Relaxed surfaces of Hf2Ti3C4 (C2/m)

Miller indices refer to the conventional cell with roughly a = 10.3 Å, b = 3.2 Å, c = 7.7 Å, beta = 118.1°. A slab's termination, or an adsorbate's site, needn't be the most stable one. Unless it was free, the lattice is the bulk crystal's, which may come from another functional.

A (31-2) slab with Cl added as an adsorbate (C16ClHf8Ti12), relaxed in RPBE with the first 18 atoms held:
37
Lattice="7.0532 0 0 -0.0552 7.1964 0 0 0 21.8043" pbc="T T F"
C 6.297 2.12 6.23
Hf 1.31 2.813 6.19
C 2.107 0.697 6.308
Hf 5.64 4.395 6.324
C 0.677 5.057 6.256
C 4.822 6.502 6.274
Ti 4.218 1.228 6.429
Ti 2.669 5.901 6.464
Ti 6.975 7.177 6.474
C 4.147 1.409 8.52
Hf 6.259 2.124 8.466
C 5.594 4.346 8.527
C 2.695 5.785 8.54
Ti 2.086 0.591 8.571
Hf 3.487 3.646 8.56
Ti 0.577 5.164 8.561
Ti 4.851 6.469 8.572
C 6.968 7.179 8.557
Hf 4.124 1.395 10.697
Ti 5.513 4.452 10.74
C 0.58 5.053 10.743
Ti 2.707 5.763 10.741
Ti 6.967 7.078 10.748
C 2.018 0.695 10.784
Hf 1.347 2.904 10.849
C 3.454 3.626 10.792
C 4.854 6.451 10.771
Ti 0.571 5.057 12.822
Ti 3.374 3.805 12.911
Ti 4.891 6.336 12.865
Hf 1.959 0.635 13.008
C 5.502 4.364 12.979
C 2.726 5.716 13.013
C 6.892 7.163 13.034
Hf 6.281 2.228 13.124
C 1.296 2.932 13.075
Cl 4.137 1.466 14.627
